Relaxed structures from a DFT study of B on Si's site at the Si core of the basal 30° Shockley partial in SiC (P63mc)

They can include metastable forms and reference structures, such as a clean host or a free molecule. Learned potentials proposed many of the starting structures, and made any amorphous part.

The defect in the dipole's cell (BC448Si447, charge +1), relaxed in r2SCAN:
896
Lattice="19.1785 -20.1684 -0.681 18.2296 20.1684 0.7312 0 0 12.3107" pbc="T T T"
C 20.737 -0.308 0.026
Si 11.871 0.264 0.048
Si 17.153 0.312 0.037
Si 20.832 -2.196 0.141
C 15.403 -0.33 0.091
C 17.265 -17.957 0.184
Si 20.833 -17.333 0.19
C 20.885 -15.442 0.245
C 20.904 -5.348 0.246
Si 19.111 -4.727 0.232
C 19.065 -2.83 0.163
C 24.477 -2.765 0.195
Si 15.496 -2.219 0.196
Si 26.272 -2.1 0.221
C 15.55 -15.435 0.28
Si 19.113 -14.808 0.255
C 19.14 -12.913 0.288
C 24.501 -12.927 0.312
Si 15.586 -12.287 0.322
Si 20.926 -12.289 0.289
C 15.592 -10.404 0.324
C 20.933 -10.397 0.302
Si 17.37 -9.771 0.301
Si 22.715 -9.762 0.323
C 17.363 -7.879 0.285
C 22.709 -7.858 0.318
Si 15.583 -7.261 0.299
Si 20.921 -7.242 0.285
C 15.565 -5.376 0.273
Si 13.784 -4.756 0.312
Si 24.491 -4.681 0.281
C 13.746 -2.863 0.277
Si 10.251 -2.319 0.337
C 13.805 -12.906 0.362
C 10.256 -10.397 0.427
C 26.288 -10.404 0.383
Si 12.036 -9.777 0.375
Si 28.071 -9.77 0.448
C 12.033 -7.895 0.356
Si 10.253 -7.287 0.417
Si 26.286 -7.215 0.391
C 10.25 -5.415 0.421
C 26.286 -5.301 0.36
C 28.068 -7.855 0.473
Si 8.479 -4.785 0.495
Si 29.886 -4.691 0.529
C 8.487 -2.907 0.534
C 31.664 -5.343 0.588
C 29.916 -2.778 0.58
Si 4.996 -2.222 0.647
Si 8.666 0.247 0.59
C 3.216 -2.845 0.661
Si 31.733 -2.188 0.673
C 5.07 -0.328 0.745
C 31.811 -0.29 0.81
Si 3.321 0.312 0.772
Si 35.411 0.322 0.827
Si 30.065 0.379 0.841
C 3.422 2.202 0.869
Si 7.05 2.786 0.936
C 8.847 2.114 0.988
C 30.204 2.245 1.015
Si 33.739 2.848 0.952
C 7.09 4.684 0.994
Si 5.303 5.337 0.962
Si 7.112 7.859 1.039
Si 28.48 2.904 1.117
Si 10.699 5.295 1.121
Si 32.019 5.376 1.064
C 10.691 7.211 1.122
C 28.471 4.771 1.159
Si 26.706 5.41 1.245
C 26.709 7.286 1.235
Si 12.473 7.852 1.205
Si 28.485 7.901 1.172
C 12.464 9.754 1.213
Si 24.926 10.398 1.228
C 24.928 12.278 1.223
Si 12.469 12.925 1.243
C 25 2.271 1.334
C 12.499 4.683 1.259
C 23.184 4.755 1.329
Si 16.078 5.35 1.329
Si 21.404 5.376 1.347
C 16.053 7.246 1.284
C 21.385 7.265 1.312
Si 17.828 7.877 1.305
Si 23.155 7.895 1.286
C 17.817 9.766 1.292
C 23.15 9.774 1.266
Si 14.247 10.391 1.259
Si 19.595 10.4 1.292
C 14.249 12.294 1.278
C 19.601 12.293 1.298
Si 17.825 12.916 1.305
Si 23.157 12.908 1.269
C 17.848 14.806 1.335
C 23.172 14.791 1.299
Si 16.077 15.438 1.332
Si 21.408 15.431 1.334
Si 25.143 0.4 1.443
C 14.344 2.189 1.425
C 19.713 2.216 1.435
Si 12.526 2.785 1.355
Si 17.921 2.838 1.432
Si 23.219 2.874 1.383
C 17.869 4.726 1.362
C 16.124 17.335 1.391
Si 17.917 17.963 1.41
C 23.412 -0.287 1.541
Si 19.819 0.322 1.543
C 17.992 19.859 1.488
C 18.071 -0.321 1.58
Si 14.457 0.298 1.603
C 19.927 -17.959 1.714
Si 18.165 -17.328 1.732
C 16.401 -2.846 1.734
C 21.751 -2.814 1.7
Si 18.158 -2.209 1.689
Si 23.525 -2.177 1.697
C 12.667 -0.352 1.696
C 18.213 -15.439 1.788
Si 16.447 -14.804 1.819
Si 21.792 -14.815 1.794
C 21.818 -12.916 1.826
Si 18.253 -12.289 1.832
Si 23.607 -12.295 1.849
C 18.26 -10.401 1.839
Si 20.04 -9.767 1.837
C 14.695 -7.882 1.847
C 20.033 -7.87 1.825
Si 18.25 -7.252 1.817
C 18.23 -5.363 1.782
C 23.59 -5.327 1.818
Si 16.445 -4.739 1.794
Si 21.79 -4.714 1.778
C 27.201 -2.734 1.835
Si 12.831 -2.235 1.808
C 16.47 -12.913 1.852
Si 12.922 -12.279 1.911
C 12.925 -10.403 1.906
C 23.61 -10.396 1.868
Si 14.702 -9.773 1.866
Si 25.394 -9.762 1.912
C 25.389 -7.848 1.919
Si 12.914 -7.267 1.883
Si 23.601 -7.228 1.86
C 12.896 -5.381 1.867
Si 11.115 -4.759 1.944
Si 27.188 -4.667 1.906
Si 9.364 -9.776 1.975
C 9.362 -7.901 1.962
Si 7.589 -7.277 2.022
Si 28.966 -7.226 2.029
C 7.597 -5.402 2.044
C 28.974 -5.314 2.043
C 11.069 -2.833 1.95
Si 5.837 -4.75 2.103
Si 32.576 -4.72 2.149
Si 7.665 -2.26 2.116
Si 29.02 -2.173 2.122
C 5.874 -2.857 2.161
C 32.618 -2.819 2.21
Si 2.344 -2.209 2.211
C 7.825 -0.368 2.194
Si 34.422 -2.201 2.253
C 2.413 -0.314 2.288
C 34.494 -0.304 2.347
Si 0.661 0.319 2.309
Si 6.023 0.286 2.275
C 29.157 -0.269 2.371
Si 32.735 0.334 2.371
C 6.124 2.174 2.442
Si 4.342 2.819 2.426
C 32.837 2.22 2.484
C 4.393 4.713 2.484
Si 9.782 2.726 2.619
Si 31.095 2.869 2.553
C 9.792 4.645 2.624
C 31.122 4.749 2.608
Si 8.001 5.308 2.557
C 8.008 7.221 2.583
Si 27.6 0.536 2.731
C 27.59 2.33 2.71
Si 29.364 5.402 2.684
C 29.371 7.28 2.698
Si 9.793 7.848 2.651
C 9.787 9.755 2.677
Si 11.569 10.392 2.743
Si 25.822 2.931 2.849
C 25.825 4.79 2.81
Si 13.397 5.329 2.8
C 13.376 7.231 2.759
C 24.043 7.281 2.825
Si 15.154 7.866 2.81
Si 20.493 7.886 2.848
Si 25.817 7.903 2.779
C 15.143 9.76 2.805
C 20.485 9.771 2.83
C 25.815 9.774 2.759
Si 16.924 10.395 2.828
Si 22.261 10.403 2.81
C 11.568 12.302 2.768
C 16.929 12.293 2.84
C 22.266 12.29 2.81
Si 15.15 12.916 2.826
Si 20.494 12.915 2.837
C 11.609 2.135 2.897
C 22.361 2.232 2.941
C 15.194 4.713 2.869
C 20.53 4.737 2.899
Si 18.746 5.362 2.893
Si 24.048 5.401 2.853
C 18.722 7.256 2.852
C 15.172 14.811 2.855
C 20.514 14.802 2.867
Si 18.746 15.436 2.883
C 18.789 17.33 2.939
C 17.043 2.206 2.98
Si 15.242 2.824 2.953
Si 20.577 2.849 2.96
C 15.411 -0.334 3.135
C 20.72 -0.31 3.097
C 26.041 -0.268 3.075
Si 17.157 0.311 3.093
Si 22.465 0.34 3.056
C 19.06 -2.832 3.242
Si 20.824 -2.199 3.218
C 17.263 -17.957 3.259
Si 20.834 -17.333 3.266
C 20.886 -15.443 3.322
Si 19.113 -14.809 3.332
C 15.566 -5.376 3.347
C 20.901 -5.351 3.322
Si 19.109 -4.728 3.31
C 13.747 -2.867 3.333
C 24.449 -2.792 3.276
Si 15.497 -2.223 3.26
Si 26.232 -2.16 3.312
Si 11.795 0.254 3.296
C 15.549 -15.434 3.356
C 13.804 -12.905 3.439
C 19.14 -12.913 3.366
C 24.499 -12.924 3.39
Si 15.585 -12.287 3.398
Si 20.926 -12.29 3.366
C 15.592 -10.404 3.399
C 20.933 -10.397 3.379
Si 17.37 -9.771 3.378
Si 22.715 -9.763 3.4
C 12.034 -7.895 3.434
C 17.364 -7.879 3.361
C 22.708 -7.86 3.394
Si 15.584 -7.261 3.376
Si 20.92 -7.244 3.362
C 26.282 -5.304 3.438
Si 13.785 -4.758 3.384
Si 24.478 -4.697 3.361
C 10.257 -10.394 3.504
C 26.288 -10.404 3.461
Si 12.037 -9.775 3.451
Si 28.071 -9.77 3.526
Si 10.253 -7.288 3.486
Si 26.285 -7.218 3.469
C 10.249 -5.417 3.492
C 28.068 -7.855 3.55
Si 8.476 -4.791 3.584
Si 29.889 -4.698 3.614
C 8.475 -2.918 3.645
Si 10.23 -2.317 3.598
C 31.666 -5.345 3.666
C 3.216 -2.844 3.733
C 29.921 -2.788 3.672
Si 4.997 -2.222 3.716
Si 31.737 -2.191 3.756
C 5.079 -0.327 3.789
Si 3.325 0.311 3.83
Si 8.594 0.261 3.84
C 31.827 -0.292 3.9
Si 35.409 0.323 3.9
C 3.425 2.201 3.944
Si 30.093 0.373 3.985
Si 7.035 2.801 4.021
Si 33.737 2.848 4.028
Si 5.299 5.342 4.04
C 8.812 2.137 4.084
C 30.195 2.25 4.095
C 7.082 4.694 4.073
Si 32.018 5.377 4.141
Si 7.112 7.859 4.116
C 10.22 -0.507 4.16
Si 28.475 2.942 4.242
C 28.478 4.8 4.241
Si 10.701 5.296 4.196
C 10.691 7.211 4.199
Si 28.486 7.904 4.249
C 12.505 4.688 4.33
Si 26.705 5.421 4.327
C 26.708 7.294 4.313
Si 12.473 7.852 4.282
C 12.464 9.754 4.291
C 23.149 9.777 4.344
Si 14.248 10.39 4.337
Si 24.926 10.4 4.305
C 24.929 12.28 4.299
Si 12.47 12.924 4.321
Si 23.158 12.909 4.344
C 24.988 2.259 4.41
Si 12.54 2.795 4.426
C 17.867 4.725 4.44
C 23.18 4.755 4.408
Si 16.077 5.348 4.408
Si 21.401 5.377 4.426
C 16.053 7.245 4.362
C 21.384 7.266 4.39
Si 17.827 7.877 4.383
Si 23.152 7.899 4.365
C 17.817 9.766 4.369
Si 19.595 10.4 4.37
C 14.25 12.293 4.356
C 19.601 12.293 4.376
Si 17.825 12.916 4.383
C 17.848 14.806 4.412
C 23.172 14.792 4.372
Si 16.077 15.439 4.409
Si 21.408 15.431 4.409
C 14.362 2.191 4.497
C 19.71 2.215 4.515
Si 17.918 2.835 4.511
Si 23.213 2.872 4.462
C 16.123 17.336 4.465
Si 17.916 17.964 4.486
C 23.352 -0.294 4.611
Si 19.807 0.32 4.622
Si 25.075 0.372 4.557
C 17.989 19.859 4.564
C 18.053 -0.32 4.66
Si 14.543 0.297 4.666
C 19.928 -17.961 4.791
Si 18.164 -17.33 4.808
C 16.389 -2.843 4.813
C 21.736 -2.822 4.778
Si 18.149 -2.21 4.768
Si 23.502 -2.182 4.776
C 12.852 -0.367 4.753
C 18.212 -15.44 4.865
Si 16.445 -14.805 4.896
Si 21.789 -14.812 4.872
C 16.469 -12.912 4.929
C 21.816 -12.914 4.904
Si 18.252 -12.289 4.91
Si 23.606 -12.295 4.927
C 18.259 -10.401 4.916
C 23.61 -10.396 4.946
Si 14.708 -9.777 4.944
Si 20.039 -9.768 4.915
C 14.707 -7.894 4.925
C 20.032 -7.871 4.903
Si 18.248 -7.252 4.895
Si 23.598 -7.234 4.938
C 12.93 -5.42 4.945
C 18.226 -5.363 4.86
C 23.584 -5.337 4.898
Si 16.439 -4.738 4.872
Si 21.784 -4.719 4.856
C 27.193 -2.739 4.91
Si 12.877 -2.262 4.882
Si 12.924 -12.274 4.989
C 12.928 -10.398 4.983
Si 25.394 -9.763 4.991
C 9.366 -7.894 5.04
C 25.389 -7.849 4.998
Si 12.931 -7.287 4.961
Si 11.155 -4.838 5.018
Si 27.187 -4.67 4.987
C 11.17 -3.009 5.02
Si 9.366 -9.773 5.053
Si 7.588 -7.279 5.101
Si 28.966 -7.228 5.107
C 7.59 -5.407 5.124
C 28.973 -5.319 5.122
Si 5.828 -4.756 5.182
Si 32.579 -4.723 5.227
C 5.842 -2.87 5.24
Si 7.602 -2.252 5.197
Si 29.016 -2.155 5.212
C 32.626 -2.823 5.287
Si 2.35 -2.209 5.288
Si 34.426 -2.201 5.33
C 7.614 -0.358 5.294
C 2.43 -0.313 5.364
C 34.509 -0.305 5.423
Si 0.667 0.317 5.385
Si 5.927 0.302 5.365
C 29.144 -0.258 5.482
Si 32.76 0.335 5.453
C 6.099 2.188 5.522
Si 4.332 2.831 5.506
C 32.841 2.221 5.56
Si 31.097 2.871 5.634
C 4.387 4.72 5.562
Si 8.003 5.309 5.634
Si 9.8 2.739 5.686
C 9.798 4.652 5.701
C 31.123 4.753 5.685
C 8.008 7.221 5.661
Si 9.793 7.847 5.729
C 27.585 2.375 5.78
Si 29.371 5.422 5.764
C 13.375 7.229 5.838
C 29.375 7.293 5.776
C 9.787 9.755 5.755
C 25.816 9.779 5.837
Si 11.57 10.391 5.82
C 11.569 12.301 5.845
C 10.246 -0.516 5.9
Si 25.831 2.936 5.915
C 25.819 4.799 5.885
Si 13.395 5.325 5.881
Si 24.047 5.405 5.93
C 18.722 7.256 5.929
C 24.041 7.285 5.902
Si 15.154 7.865 5.888
Si 20.493 7.886 5.927
Si 25.816 7.907 5.858
C 15.143 9.759 5.883
C 20.486 9.771 5.908
Si 16.924 10.395 5.906
Si 22.261 10.404 5.888
C 16.929 12.292 5.917
C 22.267 12.292 5.888
Si 15.151 12.915 5.904
Si 20.494 12.916 5.915
C 15.174 14.809 5.933
C 20.515 14.803 5.944
C 11.64 2.153 5.957
C 22.361 2.229 6.023
Si 15.239 2.822 6.034
Si 20.578 2.849 6.04
C 15.192 4.712 5.95
C 20.53 4.736 5.977
Si 18.746 5.362 5.971
Si 18.747 15.437 5.96
C 18.792 17.332 6.016
C 25.943 -0.288 6.077
Si 22.453 0.336 6.138
Si 27.579 0.558 6.143
C 17.042 2.206 6.063
C 15.405 -0.33 6.247
C 20.712 -0.313 6.18
Si 11.871 0.264 6.203
Si 17.155 0.311 6.193
C 17.264 -17.958 6.338
Si 20.832 -17.333 6.345
C 19.056 -2.834 6.319
Si 20.819 -2.202 6.297
C 15.548 -15.435 6.435
C 20.885 -15.443 6.4
Si 19.112 -14.809 6.41
C 19.14 -12.914 6.443
Si 20.925 -12.29 6.445
C 17.364 -7.879 6.441
Si 20.92 -7.245 6.441
C 15.566 -5.376 6.429
C 20.899 -5.354 6.401
Si 19.107 -4.73 6.388
Si 24.473 -4.702 6.438
C 13.747 -2.863 6.432
C 24.432 -2.803 6.35
Si 15.497 -2.22 6.351
Si 26.205 -2.147 6.368
C 13.804 -12.904 6.518
C 24.501 -12.927 6.467
Si 15.585 -12.287 6.478
C 15.592 -10.404 6.479
C 20.932 -10.398 6.457
C 26.288 -10.404 6.539
Si 12.037 -9.775 6.531
Si 17.37 -9.771 6.457
Si 22.714 -9.764 6.479
C 12.034 -7.894 6.512
C 22.707 -7.862 6.474
Si 15.584 -7.261 6.455
Si 26.285 -7.217 6.548
C 26.28 -5.303 6.517
Si 13.784 -4.756 6.468
Si 10.251 -2.319 6.492
C 10.258 -10.395 6.583
Si 28.071 -9.77 6.604
C 28.067 -7.855 6.629
Si 10.254 -7.287 6.573
C 10.25 -5.415 6.577
C 31.67 -5.347 6.744
Si 8.479 -4.786 6.65
Si 29.893 -4.7 6.691
C 8.487 -2.907 6.689
C 29.933 -2.797 6.745
Si 8.667 0.247 6.746
C 3.215 -2.844 6.816
Si 4.996 -2.222 6.803
Si 31.748 -2.191 6.832
C 5.069 -0.328 6.9
Si 3.32 0.312 6.928
C 31.869 -0.295 6.973
Si 35.41 0.321 6.981
Si 30.14 0.352 7.047
C 3.421 2.202 7.024
C 8.847 2.114 7.143
Si 7.05 2.786 7.091
Si 33.738 2.846 7.107
C 7.09 4.684 7.149
Si 5.303 5.337 7.117
C 30.199 2.245 7.17
Si 32.017 5.377 7.221
Si 7.112 7.859 7.194
Si 28.481 2.975 7.301
C 28.488 4.826 7.319
Si 10.699 5.295 7.276
C 10.691 7.211 7.278
Si 28.487 7.903 7.33
C 12.499 4.683 7.414
Si 26.709 5.424 7.401
C 16.054 7.246 7.439
C 26.708 7.297 7.39
Si 12.473 7.852 7.36
Si 23.153 7.899 7.444
C 12.464 9.754 7.369
C 17.817 9.766 7.447
C 23.149 9.776 7.423
Si 14.248 10.39 7.415
Si 19.596 10.4 7.448
Si 24.926 10.399 7.385
C 14.251 12.292 7.433
C 24.928 12.279 7.379
Si 12.472 12.923 7.399
Si 23.157 12.909 7.425
C 25.002 2.252 7.485
Si 12.526 2.785 7.51
Si 23.225 2.868 7.54
C 17.869 4.726 7.518
C 23.184 4.753 7.485
Si 16.079 5.35 7.485
Si 21.404 5.374 7.504
C 21.384 7.265 7.468
Si 17.828 7.877 7.461
C 19.601 12.293 7.454
Si 17.825 12.916 7.461
C 17.848 14.806 7.49
C 23.172 14.791 7.454
Si 16.077 15.439 7.487
Si 21.408 15.431 7.489
C 16.123 17.336 7.545
Si 25.075 0.354 7.624
C 14.345 2.189 7.581
C 19.714 2.215 7.595
Si 17.922 2.837 7.589
Si 17.916 17.964 7.565
C 17.991 19.859 7.642
C 18.072 -0.322 7.742
C 23.352 -0.299 7.703
Si 19.819 0.321 7.707
Si 18.157 -2.21 7.848
Si 14.458 0.298 7.759
C 19.926 -17.96 7.869
Si 18.164 -17.329 7.887
C 18.212 -15.44 7.943
Si 21.792 -14.816 7.949
C 18.23 -5.364 7.939
Si 21.784 -4.719 7.935
C 16.401 -2.846 7.891
C 21.735 -2.823 7.857
Si 23.502 -2.186 7.856
C 12.668 -0.352 7.851
Si 16.446 -14.805 7.974
C 16.469 -12.913 8.007
C 21.818 -12.916 7.981
Si 18.252 -12.289 7.987
Si 23.606 -12.295 8.004
C 18.26 -10.401 7.994
C 23.61 -10.396 8.024
Si 14.703 -9.772 8.022
Si 20.04 -9.767 7.994
C 14.695 -7.882 8.003
C 20.033 -7.871 7.982
Si 12.914 -7.267 8.039
Si 18.25 -7.252 7.974
Si 23.598 -7.233 8.018
C 12.896 -5.38 8.023
C 23.584 -5.335 7.979
Si 16.445 -4.739 7.95
C 27.205 -2.721 7.976
Si 12.832 -2.235 7.964
Si 12.922 -12.277 8.069
C 12.927 -10.401 8.061
Si 9.365 -9.777 8.131
Si 25.394 -9.763 8.068
C 9.363 -7.902 8.118
C 25.388 -7.849 8.076
Si 11.115 -4.759 8.099
Si 27.19 -4.659 8.06
C 11.07 -2.833 8.106
Si 7.589 -7.277 8.178
Si 28.966 -7.225 8.185
C 7.597 -5.402 8.2
C 28.975 -5.315 8.201
Si 5.837 -4.75 8.259
Si 32.578 -4.722 8.307
C 5.874 -2.857 8.316
Si 7.664 -2.26 8.271
Si 29.048 -2.161 8.286
C 7.825 -0.368 8.349
C 32.623 -2.822 8.371
Si 2.343 -2.209 8.366
Si 34.425 -2.201 8.412
C 2.412 -0.314 8.444
Si 6.023 0.286 8.43
C 34.508 -0.306 8.511
Si 0.659 0.318 8.465
Si 32.753 0.331 8.545
Si 27.64 0.549 8.512
C 29.273 -0.291 8.583
C 6.123 2.174 8.597
C 32.842 2.219 8.641
Si 4.342 2.819 8.581
C 4.393 4.713 8.639
Si 31.097 2.866 8.711
Si 8.001 5.308 8.713
C 8.008 7.221 8.738
Si 9.782 2.726 8.774
C 9.792 4.645 8.78
C 31.124 4.75 8.765
Si 9.793 7.848 8.806
C 9.787 9.755 8.833
C 27.624 2.364 8.863
Si 29.368 5.409 8.854
C 13.376 7.231 8.915
C 29.374 7.286 8.863
Si 25.817 7.903 8.936
C 25.816 9.775 8.916
Si 11.569 10.392 8.898
C 11.569 12.302 8.923
Si 25.859 2.925 8.988
C 15.194 4.713 9.025
C 25.83 4.791 8.958
Si 13.397 5.328 8.955
Si 18.747 5.361 9.05
Si 24.055 5.399 9.006
C 18.723 7.255 9.007
C 24.044 7.281 8.979
Si 15.154 7.866 8.966
Si 20.494 7.885 9.004
C 15.143 9.76 8.96
C 20.486 9.771 8.986
Si 16.924 10.395 8.983
Si 22.261 10.402 8.967
C 16.929 12.292 8.995
C 22.266 12.29 8.966
Si 15.151 12.916 8.982
Si 20.494 12.915 8.993
C 15.174 14.81 9.011
C 20.514 14.802 9.022
Si 18.746 15.436 9.038
C 11.609 2.135 9.052
C 17.043 2.206 9.137
C 22.369 2.23 9.101
Si 15.242 2.823 9.109
Si 20.583 2.848 9.119
C 20.532 4.735 9.056
C 18.788 17.331 9.094
C 26.074 -0.247 9.175
Si 22.479 0.339 9.231
C 15.412 -0.334 9.292
C 20.729 -0.31 9.271
Si 17.158 0.311 9.253
C 17.265 -17.958 9.417
Si 20.834 -17.334 9.421
C 19.062 -2.831 9.401
C 24.454 -2.787 9.422
Si 15.497 -2.223 9.417
Si 20.827 -2.199 9.38
Si 26.238 -2.125 9.444
C 15.55 -15.435 9.513
C 20.886 -15.443 9.477
Si 19.113 -14.809 9.488
C 19.14 -12.914 9.521
C 24.499 -12.924 9.545
Si 20.926 -12.29 9.522
C 20.933 -10.397 9.535
Si 17.37 -9.771 9.534
C 17.364 -7.879 9.517
Si 15.584 -7.261 9.532
Si 20.92 -7.243 9.52
C 15.566 -5.376 9.503
C 20.902 -5.351 9.483
Si 13.785 -4.758 9.54
Si 19.109 -4.728 9.468
Si 24.482 -4.691 9.513
C 13.748 -2.867 9.489
Si 11.795 0.254 9.452
C 13.805 -12.905 9.596
Si 15.585 -12.287 9.554
C 15.592 -10.404 9.554
C 26.288 -10.404 9.616
Si 12.036 -9.776 9.607
Si 22.715 -9.763 9.557
C 12.034 -7.895 9.589
C 22.708 -7.859 9.554
Si 10.253 -7.288 9.641
Si 26.286 -7.214 9.623
C 10.248 -5.418 9.647
C 26.284 -5.3 9.591
C 10.257 -10.396 9.662
Si 28.071 -9.77 9.681
C 28.067 -7.855 9.706
Si 8.476 -4.791 9.739
C 31.667 -5.346 9.823
Si 29.889 -4.695 9.776
C 8.475 -2.918 9.8
C 29.924 -2.792 9.84
Si 10.23 -2.317 9.753
C 3.216 -2.844 9.888
Si 4.997 -2.222 9.872
Si 31.739 -2.187 9.918
C 5.079 -0.327 9.944
Si 3.325 0.311 9.985
Si 8.594 0.261 9.995
C 31.841 -0.293 10.077
Si 35.412 0.321 10.063
Si 30.09 0.364 10.142
C 3.424 2.201 10.099
C 8.812 2.138 10.239
Si 7.035 2.801 10.176
Si 33.739 2.847 10.185
C 7.082 4.694 10.228
Si 5.299 5.342 10.195
C 10.22 -0.507 10.314
C 30.215 2.243 10.252
Si 32.019 5.376 10.298
Si 7.111 7.859 10.272
Si 28.485 2.898 10.396
C 28.479 4.776 10.411
Si 10.701 5.296 10.351
C 10.691 7.211 10.354
Si 12.473 7.852 10.437
Si 28.486 7.901 10.409
C 12.464 9.754 10.447
C 12.505 4.688 10.485
Si 26.713 5.408 10.48
C 16.053 7.245 10.517
C 21.386 7.264 10.546
C 26.71 7.286 10.469
Si 17.828 7.876 10.539
Si 23.155 7.895 10.521
C 17.817 9.766 10.525
C 23.15 9.774 10.501
Si 14.248 10.39 10.492
Si 19.595 10.4 10.526
Si 24.926 10.399 10.462
C 14.25 12.293 10.511
C 19.601 12.293 10.531
C 24.929 12.28 10.455
Si 12.47 12.924 10.476
Si 17.825 12.915 10.539
Si 23.158 12.909 10.5
C 23.173 14.792 10.527
C 25.016 2.269 10.557
Si 12.539 2.795 10.582
Si 23.234 2.869 10.615
C 17.868 4.725 10.596
C 23.188 4.752 10.561
Si 16.077 5.348 10.563
Si 21.407 5.374 10.581
C 17.849 14.806 10.568
Si 16.078 15.438 10.566
Si 21.408 15.431 10.564
C 16.124 17.335 10.625
Si 17.917 17.963 10.644
Si 25.192 0.399 10.702
C 14.361 2.191 10.653
C 19.712 2.215 10.672
Si 17.919 2.835 10.667
C 17.992 19.859 10.724
C 18.056 -0.319 10.82
C 23.436 -0.282 10.789
Si 14.541 0.297 10.821
Si 19.813 0.322 10.785
C 19.929 -17.961 10.947
C 21.756 -2.812 10.935
Si 18.152 -2.208 10.925
Si 23.532 -2.171 10.933
C 12.851 -0.367 10.908
Si 18.166 -17.33 10.965
C 18.214 -15.44 11.022
Si 21.789 -14.812 11.027
C 18.227 -5.362 11.017
Si 16.44 -4.737 11.028
Si 21.793 -4.712 11.012
C 16.391 -2.842 10.969
Si 12.877 -2.262 11.038
Si 16.447 -14.804 11.052
C 16.47 -12.912 11.085
C 21.817 -12.914 11.059
Si 12.922 -12.279 11.146
Si 18.252 -12.289 11.065
Si 23.606 -12.295 11.083
C 12.927 -10.402 11.139
C 18.26 -10.401 11.072
C 23.611 -10.396 11.102
Si 14.707 -9.778 11.099
Si 20.039 -9.767 11.071
Si 25.394 -9.761 11.146
C 14.706 -7.895 11.08
C 20.032 -7.87 11.06
Si 12.931 -7.287 11.116
Si 18.248 -7.252 11.051
Si 23.602 -7.227 11.096
C 12.929 -5.42 11.1
C 23.592 -5.325 11.057
Si 27.187 -4.66 11.138
C 27.192 -2.732 11.053
Si 9.365 -9.773 11.209
C 9.365 -7.894 11.196
C 25.39 -7.847 11.152
Si 11.155 -4.838 11.173
C 11.17 -3.009 11.175
Si 7.588 -7.279 11.256
Si 28.965 -7.227 11.262
C 7.59 -5.407 11.28
C 28.97 -5.319 11.278
Si 5.827 -4.756 11.337
Si 32.578 -4.722 11.384
C 5.842 -2.87 11.395
C 32.625 -2.824 11.448
Si 7.602 -2.252 11.353
Si 2.351 -2.209 11.444
Si 28.989 -2.116 11.354
C 7.614 -0.359 11.449
Si 34.425 -2.202 11.49
C 2.432 -0.314 11.52
Si 0.669 0.317 11.542
Si 5.927 0.302 11.521
C 34.508 -0.306 11.589
C 29.016 -0.194 11.616
Si 32.755 0.332 11.614
C 6.099 2.188 11.677
C 32.846 2.22 11.721
Si 4.332 2.831 11.661
C 4.387 4.72 11.718
Si 9.8 2.739 11.841
Si 31.103 2.869 11.783
C 31.125 4.75 11.843
Si 8.003 5.309 11.789
C 8.008 7.221 11.816
B 27.625 0.578 11.936
C 27.603 2.189 11.937
C 9.798 4.652 11.856
Si 29.367 5.404 11.922
C 29.373 7.281 11.938
Si 9.793 7.847 11.884
C 9.787 9.755 11.91
C 25.838 4.771 12.039
Si 13.394 5.325 12.036
C 13.375 7.229 11.993
Si 15.154 7.865 12.044
Si 25.819 7.901 12.012
C 15.142 9.76 12.038
C 25.817 9.774 11.993
Si 11.569 10.392 11.976
Si 22.262 10.403 12.043
C 11.568 12.302 12.001
C 22.267 12.291 12.044
C 10.245 -0.516 12.055
C 11.64 2.153 12.112
Si 25.866 2.897 12.072
C 15.192 4.713 12.105
C 20.533 4.736 12.131
Si 18.748 5.361 12.126
Si 24.059 5.39 12.084
C 18.723 7.255 12.085
C 24.048 7.275 12.058
Si 20.494 7.886 12.081
C 20.486 9.771 12.063
Si 16.924 10.395 12.061
C 16.929 12.292 12.073
Si 15.15 12.916 12.059
Si 20.494 12.916 12.071
C 15.173 14.809 12.089
C 20.515 14.803 12.1
Si 18.747 15.437 12.116
C 17.04 2.206 12.218
C 22.371 2.231 12.174
Si 15.238 2.823 12.189
Si 20.583 2.849 12.193
C 18.793 17.332 12.172
C 26.226 -0.18 12.3
Si 22.49 0.341 12.292
